Relaxed structures from a DFT study of the 180° domain wall on (10-10) in wurtzite Al0.833Y0.083B0.083N

They can include metastable forms and reference structures, such as a clean host or a free molecule. Learned potentials proposed many of the starting structures, and made any amorphous part.

The alloy with the wall at one place (Al90B9N108Y9), relaxed in r2SCAN+rVV10:
216
Lattice="9.9046 0 0 0 9.4305 0 -0.1095 1.6355 24.5672" pbc="T T T"
N 7.638 5.25 0.743
N 7.345 8.354 0.799
Al 4.673 2.299 0.935
Al 9.581 5.359 0.89
N 2.328 8.521 0.898
Al 5.466 8.563 0.875
N 2.779 2.301 0.984
Al 4.617 5.397 1.014
Al 9.626 2.304 1.067
Y 9.624 8.653 1.065
N 7.664 2.101 1.164
N 2.774 5.407 1.226
Al 2.265 0.672 1.83
N 5.499 0.831 1.808
Al 7.122 6.807 1.763
N 5.241 6.927 1.829
N 5.237 3.835 1.866
Al 7.079 3.757 1.864
N 0.186 3.869 1.927
Al 2.129 3.864 1.92
Al 2.12 6.968 1.899
B 7.013 1.04 2.047
N 0.242 6.748 1.964
N 0.475 1.022 2.114
N 7.64 0.56 3.27
N 3.01 0.458 3.583
Al 4.873 0.695 3.58
N 7.702 6.844 3.583
Al 4.611 7.005 3.565
Al 9.421 0.804 3.655
Al 4.674 3.943 3.661
Al 9.445 3.855 3.72
N 2.816 4.015 3.685
Al 9.567 6.89 3.68
N 2.719 7.01 3.714
N 7.494 3.763 3.831
N 5.368 8.52 4.303
Al 7.188 8.514 4.337
Y 2.111 2.189 4.519
Al 2.049 8.518 4.503
N 0.159 8.595 4.453
N 9.859 2.309 4.623
N 5.379 2.396 4.602
N 0.231 5.371 4.616
Al 2.133 5.491 4.607
N 5.153 5.498 4.642
Al 7.031 5.464 4.626
B 6.854 2.737 4.785
N 7.502 2.436 6.178
N 7.709 8.579 6.226
Y 4.501 8.492 6.283
Al 9.655 8.591 6.31
Al 4.655 2.361 6.437
Al 9.419 2.373 6.374
Al 9.568 5.423 6.388
N 7.69 5.479 6.405
Al 4.523 5.463 6.461
N 2.601 5.646 6.483
N 2.278 8.454 6.455
N 2.788 2.297 6.61
Al 7.163 0.734 7.074
N 0.097 0.8 7.231
N 5.316 0.836 7.166
N 0.283 6.986 7.188
B 1.905 7.011 7.235
Al 7.141 7.067 7.221
Al 2.017 0.723 7.309
N 0.178 3.866 7.273
Al 2.119 3.94 7.29
N 5.13 3.926 7.309
Al 7.03 3.962 7.268
N 5.302 6.843 7.413
N 2.185 6.993 8.841
N 7.529 10 9.036
Al 0.184 0.768 9.121
N 2.191 3.947 9.135
Al 0.301 6.994 9.064
N 7.321 7.29 9.141
N 2.197 0.718 9.167
Al 0.295 3.908 9.151
Al 5.229 3.946 9.207
N 7.177 3.911 9.165
Al 5.325 6.999 9.241
Y 5.274 0.686 9.309
B 8.019 8.613 9.455
Al 2.692 8.467 9.895
N 9.451 8.566 9.856
Al 7.812 2.307 10.024
N 9.65 2.344 10.011
Al 2.717 2.385 10
Al 2.784 5.501 9.959
N 9.619 5.478 9.992
Al 7.76 5.559 10.015
N 4.701 5.479 10.091
N 4.58 2.528 10.165
N 4.533 8.323 10.226
N 1.893 8.29 11.526
N 2.091 2.432 11.729
Al 0.061 8.518 11.719
Al 0.237 2.338 11.838
N 7.18 2.282 11.804
Al 0.255 5.448 11.817
N 2.157 5.437 11.792
Al 5.276 2.361 11.9
Al 5.22 5.513 11.927
N 7.166 5.663 11.856
Al 5.32 8.443 11.962
N 7.186 8.324 12.051
B 7.815 7.036 12.275
Al 2.66 7.018 12.649
N 9.293 6.98 12.61
Al 2.75 3.867 12.686
Al 7.695 3.936 12.734
N 9.559 3.905 12.698
Y 2.606 10.006 12.747
N 4.878 10.138 12.701
N 9.634 10.123 12.696
N 4.681 3.905 12.777
Al 7.679 10.025 12.78
N 4.57 7.002 12.88
N 1.863 7.398 14.303
N 2.093 3.714 14.429
Al 0.206 3.856 14.515
N 7.146 3.894 14.526
Al -0.039 7.145 14.468
Al 5.25 3.88 14.584
Al 5.296 10.142 14.567
N 7.19 10.058 14.608
Al 0.116 10.161 14.612
Al 5.32 7.094 14.68
N 1.969 10.225 14.815
N 7.131 7.267 15.11
Al 7.657 2.29 15.441
N 9.514 2.333 15.417
N 4.775 5.442 15.428
N 9.655 5.495 15.417
Y 2.574 5.599 15.421
N 4.505 8.658 15.406
Al 2.717 2.309 15.511
N 4.665 2.286 15.477
Al 7.675 5.502 15.526
N 9.312 8.636 15.488
Al 2.615 8.672 15.503
B 7.701 8.651 15.546
N 7.149 9.047 17.043
Al 0.205 2.311 17.203
Al 5.214 5.385 17.243
Al 5.156 8.709 17.173
N 7.165 2.133 17.336
Al 5.237 2.224 17.322
N 2.116 2.317 17.311
N 7.07 5.192 17.256
Al 0.19 5.464 17.306
Al 0.143 8.558 17.269
N 2.073 8.551 17.309
N 2.089 5.419 17.544
B 7.821 10.239 17.624
N 9.485 3.848 17.996
N 4.731 7.057 17.976
N 9.315 10.179 18.064
Al 2.807 3.831 18.217
N 4.695 3.82 18.178
Al 7.641 3.758 18.231
N 9.576 7.014 18.227
Y 7.314 7.14 18.246
N 4.578 10.142 18.24
Al 2.681 10.152 18.186
Al 2.816 7.022 18.263
N 2.044 10.141 19.943
N 2.505 3.817 20.035
Al 5.139 3.848 20.039
Y 0.277 3.935 20.05
Al 0.224 7.039 20.032
Al 5.241 10.021 20.05
Al 0.058 10.106 19.971
N 7.088 3.84 20.109
N 2.135 6.982 20.057
N 7.033 10.011 20.326
N 6.742 6.969 20.417
B 5.301 6.99 20.63
Al 2.755 2.203 20.944
Al 2.815 5.433 20.907
N 9.489 8.542 20.887
Al 2.694 8.586 20.867
N 9.475 2.143 20.998
N 4.641 2.195 20.95
Al 7.595 2.197 20.999
N 4.706 5.61 21
N 4.623 8.337 20.969
Al 7.536 5.438 21.112
N 9.357 5.671 21.075
Al 7.62 8.476 21.114
N 1.989 5.141 22.545
N 2.083 8.851 22.572
Al 5.186 2.261 22.748
Al 0.208 8.623 22.671
Al 0.213 2.24 22.752
N 2.121 2.266 22.755
N 7.044 2.295 22.831
Al 0.128 5.418 22.793
Al 5.179 8.491 22.841
Al 5.199 5.455 22.871
N 7.105 5.542 23.048
N 7.106 8.239 22.974
N 9.432 10.121 23.465
Al 2.684 3.806 23.599
N 4.621 3.852 23.613
Y 2.395 6.999 23.637
Al 7.586 10.029 23.571
N 9.516 3.823 23.732
N 0.052 7.035 23.697
N 4.676 6.971 23.746
N 4.66 10.126 23.673
Al 2.719 10.182 23.685
Al 7.611 3.803 23.783
B 7.285 6.916 23.761

The alloy with the wall at one place (Al90B9N108Y9), relaxed in r2SCAN+rVV10:
216
Lattice="9.9046 0 0 0 9.4305 0 -0.1095 1.6355 24.5672" pbc="T T T"
N 7.643 5.266 0.757
N 7.35 8.366 0.81
Al 4.673 2.315 0.946
Al 9.585 5.377 0.91
N 2.329 8.542 0.912
Al 5.474 8.581 0.888
N 2.777 2.318 0.994
Al 4.619 5.414 1.018
Al 9.63 2.321 1.1
Y 9.62 8.678 1.094
N 7.668 2.119 1.182
N 2.774 5.432 1.233
N 5.496 0.85 1.813
Al 7.121 6.826 1.783
N 5.239 6.943 1.826
Al 2.267 0.688 1.855
Al 7.076 3.779 1.881
Al 2.125 3.89 1.935
N 5.232 3.855 1.863
Al 2.117 6.99 1.917
N 0.185 3.892 1.952
N 0.238 6.77 1.985
B 7.009 1.062 2.07
N 0.479 1.041 2.151
N 7.63 0.581 3.286
N 3.001 0.471 3.613
Al 4.868 0.725 3.588
N 7.69 6.876 3.596
Al 4.602 7.031 3.557
Al 9.401 0.831 3.687
Al 9.426 3.892 3.749
Al 4.657 3.975 3.655
N 2.8 4.051 3.693
Al 9.546 6.917 3.702
N 2.706 7.042 3.735
N 7.48 3.81 3.829
N 5.371 8.541 4.279
Al 7.186 8.542 4.384
Y 2.084 2.218 4.518
Al 2.001 8.541 4.527
N 0.116 8.614 4.486
N 9.835 2.341 4.646
N 5.354 2.438 4.578
Al 2.11 5.52 4.63
N 5.14 5.527 4.632
N 0.208 5.411 4.656
Al 7.022 5.507 4.651
B 6.832 2.788 4.789
N 7.455 2.498 6.157
Y 4.434 8.514 6.214
N 7.672 8.611 6.288
Al 4.605 2.397 6.395
Al 9.374 2.401 6.393
Al 4.501 5.484 6.43
N 7.653 5.543 6.432
Al 9.547 5.479 6.437
Al 9.635 8.608 6.367
N 2.568 5.668 6.495
N 2.202 8.482 6.476
N 2.723 2.333 6.602
Al 7.086 0.809 7.117
N 5.245 0.852 7.074
N 0.035 0.827 7.274
N 0.151 3.9 7.315
Al 2.051 3.965 7.322
N 5.098 3.951 7.315
Al 6.985 4.004 7.289
N 0.282 7.013 7.342
B 1.912 7.051 7.302
Al 7.066 7.113 7.312
Al 1.933 0.761 7.366
N 5.233 6.885 7.412
N 2.55 7.043 8.84
N 7.487 0.935 8.95
N 2.523 0.737 9.12
Al 9.35 0.78 9.088
N 2.594 3.946 9.098
Al 4.482 3.936 9.114
Al 9.5 3.929 9.112
N 7.61 4.012 9.07
Al 4.483 6.917 9.084
Al 9.499 7.069 9.123
Y 4.815 0.672 9.166
N 7.576 7.141 9.2
Al 2.005 2.35 9.937
Al 7.055 2.435 9.946
Al 1.997 8.559 9.869
N 0.102 2.337 9.999
N 0.145 5.499 10.016
Al 2.043 5.503 9.968
Al 6.932 5.487 9.964
N 0.107 8.642 9.989
N 5.201 2.567 10.084
N 5.045 5.444 10.06
N 5.426 8.202 10.12
B 6.863 8.053 10.173
N 2.831 8.275 11.523
N 2.684 2.487 11.649
N 7.427 8.287 11.638
N 7.552 2.339 11.751
Al 9.423 2.287 11.806
Al 4.552 2.425 11.8
N 2.642 5.454 11.831
Al 9.407 5.496 11.794
N 7.482 5.627 11.823
Al 4.667 8.43 11.826
Al 9.352 8.54 11.756
Al 4.545 5.414 11.888
B 6.846 6.938 12.205
N 0.033 3.906 12.637
Al 1.983 3.875 12.602
N 0.077 7.029 12.623
Al 1.977 7.018 12.577
N 4.972 10.138 12.584
Al 6.994 10.15 12.59
Al 7.042 3.907 12.701
N 5.453 6.954 12.733
Y 2.263 10.068 12.718
N 9.831 10.094 12.701
N 5.142 3.888 12.761
N 2.08 3.644 14.434
N 2.022 7.356 14.392
N 7.1 10.28 14.392
Al 0.181 3.816 14.539
Al 0.113 7.104 14.519
Al 5.275 10.185 14.547
Al 5.301 3.867 14.624
N 7.23 3.926 14.568
Al 0.068 10.122 14.622
Al 5.502 7.084 14.687
N 1.984 10.169 14.867
N 7.289 7.187 15.172
Al 7.675 2.274 15.378
N 9.526 2.291 15.441
Y 2.643 5.514 15.398
N 4.842 5.466 15.4
N 4.616 8.633 15.37
Al 2.719 2.274 15.518
N 4.652 2.297 15.495
N 9.735 5.462 15.451
Al 2.724 8.647 15.517
Al 7.789 5.425 15.573
N 9.392 8.565 15.552
B 7.901 8.353 15.787
N 7.254 8.987 17.018
Al 0.248 2.291 17.216
Al 5.265 5.372 17.238
Al 5.227 8.686 17.16
N 7.21 2.085 17.322
Al 5.279 2.208 17.322
N 2.154 2.301 17.329
N 7.119 5.163 17.286
Al 0.275 5.442 17.336
Al 0.258 8.536 17.324
N 2.169 8.534 17.334
N 2.168 5.408 17.546
B 7.902 10.213 17.602
N 9.535 3.829 18.017
N 4.809 7.044 17.974
N 9.375 10.154 18.074
Al 7.687 3.716 18.243
Al 2.852 3.813 18.228
N 4.741 3.806 18.177
N 9.637 6.992 18.248
Al 2.74 10.141 18.2
N 4.643 10.115 18.231
Al 2.889 7.003 18.276
Y 7.361 7.089 18.314
N 2.547 3.807 20.044
Al 5.173 3.836 20.046
Al 0.097 10.097 19.993
N 2.086 10.13 19.953
N 7.121 3.825 20.119
Y 0.316 3.923 20.08
Al 0.269 7.025 20.06
N 2.18 6.97 20.068
Al 5.282 10.006 20.059
N 7.072 9.996 20.334
N 6.77 6.957 20.455
B 5.33 6.981 20.66
Al 2.848 5.421 20.924
N 9.523 8.53 20.902
Al 2.726 8.577 20.886
N 9.504 2.131 21.015
Al 2.789 2.192 20.959
N 4.674 2.182 20.954
Al 7.623 2.184 21.016
N 4.737 5.599 21.013
N 4.654 8.331 20.98
Al 7.561 5.419 21.142
N 9.379 5.661 21.091
Al 7.652 8.469 21.141
N 1.999 5.132 22.549
N 2.104 8.846 22.587
Al 0.229 8.622 22.695
Al 0.232 2.235 22.776
N 2.14 2.262 22.762
Al 5.204 2.261 22.76
N 7.064 2.296 22.842
Al 0.14 5.412 22.816
Al 5.218 5.452 22.89
Al 5.197 8.493 22.859
N 7.123 8.241 22.989
N 7.124 5.539 23.069
N 9.448 10.118 23.486
Al 2.692 3.803 23.613
N 4.629 3.85 23.621
Y 2.405 6.991 23.649
Al 7.601 10.029 23.59
N 0.064 7.032 23.715
N 4.684 6.972 23.749
N 4.673 10.129 23.682
Al 2.733 10.182 23.704
Al 7.626 3.8 23.809
N 9.532 3.818 23.757
B 7.301 6.921 23.783

The alloy with the wall at one place (Al90B9N108Y9), relaxed in r2SCAN+rVV10:
216
Lattice="9.9046 0 0 0 9.4305 0 -0.1095 1.6355 24.5672" pbc="T T T"
N 7.634 5.272 0.745
N 7.337 8.364 0.799
Al 9.576 5.381 0.912
N 2.32 8.542 0.911
Al 5.463 8.584 0.894
N 2.772 2.321 0.991
Al 4.668 2.318 0.952
Al 4.609 5.416 1.022
Al 9.62 2.325 1.097
Y 9.607 8.679 1.098
N 7.66 2.124 1.173
N 2.765 5.433 1.233
N 5.496 0.852 1.813
Al 7.117 6.83 1.788
N 5.234 6.943 1.826
Al 2.261 0.69 1.858
Al 7.076 3.785 1.885
N 0.181 3.895 1.947
Al 2.121 3.89 1.942
N 5.231 3.86 1.86
Al 2.114 6.992 1.925
N 0.235 6.772 1.984
N 0.472 1.042 2.138
B 7.01 1.064 2.07
N 7.644 0.571 3.273
N 3.005 0.474 3.604
Al 4.873 0.726 3.596
N 7.698 6.874 3.597
Al 4.612 7.028 3.566
Al 9.413 0.829 3.69
N 2.808 4.049 3.691
Al 4.667 3.978 3.662
Al 9.557 6.916 3.711
N 2.715 7.038 3.734
N 7.491 3.818 3.825
Al 9.436 3.893 3.756
N 5.382 8.541 4.276
Al 7.199 8.539 4.394
Y 2.101 2.218 4.533
Al 2.021 8.539 4.535
N 0.135 8.613 4.487
N 9.851 2.341 4.646
N 5.371 2.441 4.573
Al 2.128 5.516 4.642
N 5.155 5.527 4.643
N 0.223 5.41 4.663
Al 7.04 5.511 4.674
B 6.849 2.8 4.791
N 7.478 2.508 6.146
Y 4.467 8.483 6.228
N 7.701 8.6 6.293
Al 4.634 2.389 6.396
Al 9.397 2.396 6.404
Al 9.666 8.598 6.379
Al 4.535 5.471 6.455
N 7.681 5.538 6.454
Al 9.572 5.472 6.455
N 2.598 5.653 6.502
N 2.234 8.47 6.473
N 2.753 2.332 6.603
N 5.273 0.836 7.045
Al 7.115 0.818 7.094
N 0.079 0.822 7.272
N 0.178 3.892 7.336
N 5.133 3.932 7.327
Al 2.081 3.951 7.34
Al 7.021 3.998 7.33
B 1.95 7.028 7.313
Al 1.973 0.752 7.364
N 5.278 6.87 7.432
N 0.318 7 7.359
Al 7.113 7.109 7.37
N 2.601 7.013 8.838
N 7.53 0.996 8.891
Y 4.883 0.642 9.149
N 2.582 0.726 9.106
Al 9.373 0.77 9.088
N 2.634 3.919 9.114
Al 4.529 3.906 9.127
Al 9.52 3.921 9.139
N 7.636 4.019 9.122
Al 4.548 6.903 9.112
Al 9.542 7.059 9.154
N 7.635 7.137 9.267
Al 2.065 8.54 9.846
Al 2.043 2.32 9.94
N 0.133 2.325 10.024
Al 7.098 2.419 9.979
Al 2.078 5.479 9.979
N 0.191 8.639 9.984
N 5.237 2.527 10.109
N 5.093 5.41 10.059
N 0.182 5.483 10.059
Al 6.987 5.507 10.065
N 5.483 8.195 10.135
B 6.949 8.101 10.277
N 2.902 8.268 11.494
N 7.542 8.608 11.513
N 2.708 2.405 11.67
Al 9.383 8.549 11.729
Al 4.578 2.346 11.804
N 7.576 2.284 11.822
Al 9.455 2.281 11.825
N 2.676 5.399 11.828
Al 4.573 5.358 11.845
Al 4.762 8.365 11.823
N 7.532 5.497 11.917
Al 9.484 5.471 11.857
Al 2.051 3.822 12.647
Al 2.122 6.995 12.598
Al 7.013 10.054 12.604
Al 7.032 3.812 12.73
N 0.147 3.865 12.72
N 5.411 6.831 12.75
N 0.215 7.047 12.687
Y 2.19 9.991 12.69
N 5.047 10.093 12.681
N 9.836 10.098 12.729
N 5.164 3.827 12.767
B 6.899 6.503 12.905
N 7.521 6.721 14.211
N 2.886 7.367 14.301
N 2.698 3.61 14.401
Al 4.565 3.754 14.513
N 7.604 3.76 14.524
Al 9.493 3.846 14.544
Al 9.377 6.974 14.455
Al 4.775 7.089 14.491
Al 9.4 10.055 14.547
N 7.471 10.016 14.579
Al 4.597 10.183 14.553
N 2.779 10.152 14.826
Al 7.004 5.338 15.339
N 0.114 2.216 15.37
Al 7.058 2.263 15.421
N 4.966 5.4 15.365
N 0.068 5.451 15.409
Y 2.354 5.513 15.395
N 0.145 8.506 15.392
Al 2.075 8.602 15.45
N 5.367 8.665 15.358
Al 2.046 2.248 15.459
N 5.183 2.277 15.477
B 6.774 9.134 15.559
N 7.131 9.08 16.999
Al 0.162 2.292 17.25
N 7.032 5.268 17.198
Al 5.096 8.684 17.235
Al 0.191 5.45 17.287
Al 5.155 5.388 17.258
Al 0.204 8.52 17.291
N 2.132 8.545 17.349
N 7.216 2.133 17.369
Al 5.256 2.221 17.369
N 2.08 2.301 17.354
N 2.122 5.406 17.572
B 7.873 10.253 17.625
N 9.458 3.854 17.982
N 4.701 7.049 17.96
N 9.323 10.131 18.065
Al 2.806 3.809 18.225
N 4.698 3.813 18.181
Al 7.629 3.81 18.2
N 9.582 6.997 18.232
N 4.579 10.144 18.244
Al 2.686 10.155 18.19
Al 2.806 7.007 18.28
Y 7.342 7.163 18.271
N 2.518 3.816 20.046
Y 0.284 3.945 20.044
Al 0.082 10.104 20.003
N 2.055 10.139 19.954
Al 5.131 3.857 20.057
N 7.081 3.863 20.084
Al 0.229 7.036 20.056
N 2.134 6.982 20.072
Al 5.243 10.024 20.075
N 7.042 10.013 20.296
N 6.74 6.976 20.412
B 5.302 6.996 20.655
Al 2.814 5.434 20.928
N 9.489 8.543 20.896
Al 2.694 8.585 20.888
Al 2.756 2.205 20.965
N 4.647 2.197 20.954
Al 7.595 2.207 20.987
N 9.478 2.155 20.992
N 4.708 5.619 21.007
N 4.627 8.344 20.974
Al 7.532 5.443 21.127
N 9.353 5.667 21.079
Al 7.618 8.489 21.128
N 1.981 5.144 22.553
N 2.08 8.858 22.586
Al 0.204 8.633 22.695
Al 0.208 2.253 22.768
N 2.118 2.274 22.762
Al 5.186 2.273 22.764
N 7.046 2.309 22.817
Al 0.12 5.421 22.809
Al 5.197 5.465 22.893
Al 5.175 8.504 22.866
N 7.102 8.254 22.971
N 7.104 5.554 23.052
N 9.429 10.135 23.474
Al 2.676 3.813 23.619
N 4.615 3.861 23.617
Al 7.585 10.043 23.584
N 9.513 3.832 23.744
N 0.039 7.042 23.705
Y 2.382 7.003 23.658
N 4.663 6.983 23.746
N 4.656 10.141 23.68
Al 2.712 10.192 23.706
Al 7.609 3.812 23.802
B 7.29 6.932 23.776
